Relaxed surfaces of BiLuNa2Te4 (P2/m)

Miller indices refer to the conventional cell with roughly a = 7.7 Å, b = 4.4 Å, c = 7.8 Å, beta = 108.8°. A slab's termination, or an adsorbate's site, needn't be the most stable one. Unless it was free, the lattice is the bulk crystal's, which may come from another functional.

A (111) slab (4 Bi, 4 Lu, 8 Na and 16 Te atoms), relaxed in r2SCAN+rVV10:
32
Lattice="8.8155 0 0 -0.0022 9.003 0 0 0 24.8821" pbc="T T F"
Te 4.479 4.238 7.48
Te 8.711 4.246 7.569
Te 8.703 0.025 7.685
Na 6.583 6.629 7.744
Te 4.472 0.03 7.833
Na 2.194 6.598 7.76
Bi 2.196 2.286 7.925
Lu 6.586 2.192 8.051
Na 4.398 4.496 10.606
Na 8.782 4.516 10.717
Bi 8.749 8.908 10.74
Lu 4.393 8.956 10.824
Te 2.238 2.15 10.866
Te 6.531 6.823 10.933
Te 6.559 2.135 10.953
Te 2.248 6.823 10.982
Te 0.097 0.04 13.949
Te 4.38 0.04 13.9
Te 0.07 4.728 13.93
Te 4.39 4.713 14.016
Lu 2.233 6.91 14.058
Bi 6.693 6.958 14.142
Na 6.661 2.347 14.166
Na 2.23 2.367 14.276
Lu 0.042 4.671 16.831
Bi 4.432 4.577 16.958
Te 2.156 6.832 17.049
Na 0.045 0.233 17.138
Na 4.434 0.264 17.122
Te 6.74 6.838 17.197
Te 6.733 2.617 17.313
Te 2.149 2.625 17.402

A (10-1) slab (2 Bi, 2 Lu, 4 Na and 8 Te atoms), relaxed in r2SCAN+rVV10 with the first 8 atoms held:
16
Lattice="4.389 0 0 0 9.0374 0 0 0 24.8246" pbc="T T F"
Te 0 8.986 10.846
Na 2.195 2.352 10.876
Te 0 4.755 10.906
Lu 2.195 6.87 10.876
Te 2.195 6.921 13.918
Na 0 0.185 14.026
Bi 0 4.704 14.026
Te 2.195 2.486 14.133
Te 2.195 2.24 7.667
Na 0 4.568 7.723
Bi 0 0.138 7.917
Te 2.195 6.86 7.894
Lu 2.195 2.46 17.018
Te 0 4.6 17.214
Na 2.195 7.132 17.159
Te 0 0.48 17.366

A (001) slab (4 Bi, 4 Lu, 8 Na and 16 Te atoms), relaxed in r2SCAN+rVV10:
32
Lattice="7.6452 0 0 0 8.7781 0 0 0 30.1301" pbc="T T F"
Na 5.07 4.488 8.033
Na 1.254 2.111 8.231
Te 6.225 2.154 9.528
Te 2.577 4.403 9.632
Te 6.304 6.67 9.575
Te 2.672 8.723 9.626
Bi 7.525 4.428 11.249
Lu 3.794 2.162 11.379
Lu 3.859 6.593 11.375
Bi 0.13 8.766 11.369
Te 1.341 2.219 13.118
Te 5.04 4.373 13.076
Te 1.332 6.563 13.091
Te 5.075 8.776 13.083
Na 2.571 0.003 15.014
Na 6.397 2.186 15.057
Na 2.552 4.392 15.116
Na 6.371 6.575 15.073
Te 3.791 2.174 17.04
Te 0.048 4.386 17.047
Te 3.782 6.608 17.012
Te 0.083 8.762 17.054
Lu 1.264 2.204 18.755
Bi 4.993 4.377 18.761
Lu 1.329 6.551 18.751
Bi 5.243 0.039 18.881
Te 2.546 0.013 20.498
Te 2.451 4.334 20.504
Te 6.465 2.281 20.555
Te 6.544 6.543 20.602
Na 3.869 6.5 21.899
Na 0.053 0.099 22.097

A (101) slab (6 Bi, 6 Lu, 12 Na and 24 Te atoms), relaxed in r2SCAN+rVV10:
48
Lattice="8.7781 0 0 0 12.6018 0 0 0 28.7902" pbc="T T F"
Te 4.389 2.913 7.712
Na 4.389 5.821 7.73
Te 0 3.151 7.754
Bi 0 0.301 7.979
Lu 2.301 3.045 9.752
Lu 6.477 3.045 9.752
Te 2.161 6.175 9.822
Te 6.617 6.175 9.822
Te 2.221 12.55 9.769
Te 6.557 12.55 9.769
Na 2.17 9.382 10.18
Na 6.608 9.382 10.18
Te 0 3.061 11.906
Te 4.389 3.079 11.986
Bi 4.389 6.158 11.967
Bi 0 6.091 12.14
Na 0 12.502 12.08
Te 0 9.303 12.326
Te 4.389 9.325 12.288
Na 4.389 12.534 12.26
Te 2.213 6.214 14.302
Te 6.565 6.214 14.302
Na 2.195 2.952 14.395
Na 6.584 2.952 14.395
Lu 2.195 9.253 14.395
Lu 6.584 9.253 14.395
Te 2.176 12.291 14.488
Te 6.602 12.291 14.488
Na 0 5.971 16.53
Te 0 9.18 16.503
Te 4.389 9.202 16.464
Na 4.389 6.003 16.71
Bi 4.389 12.414 16.65
Te 0 2.824 16.804
Bi 0 12.348 16.823
Te 4.389 2.842 16.884
Na 2.219 9.123 18.61
Na 6.559 9.123 18.61
Lu 2.088 2.858 19.039
Lu 6.69 2.858 19.039
Te 2.168 5.955 19.021
Te 6.611 5.955 19.021
Te 2.228 12.331 18.968
Te 6.55 12.331 18.968
Bi 4.389 5.602 20.812
Te 4.389 2.752 21.036
Na 0 0.082 21.06
Te 0 2.991 21.078
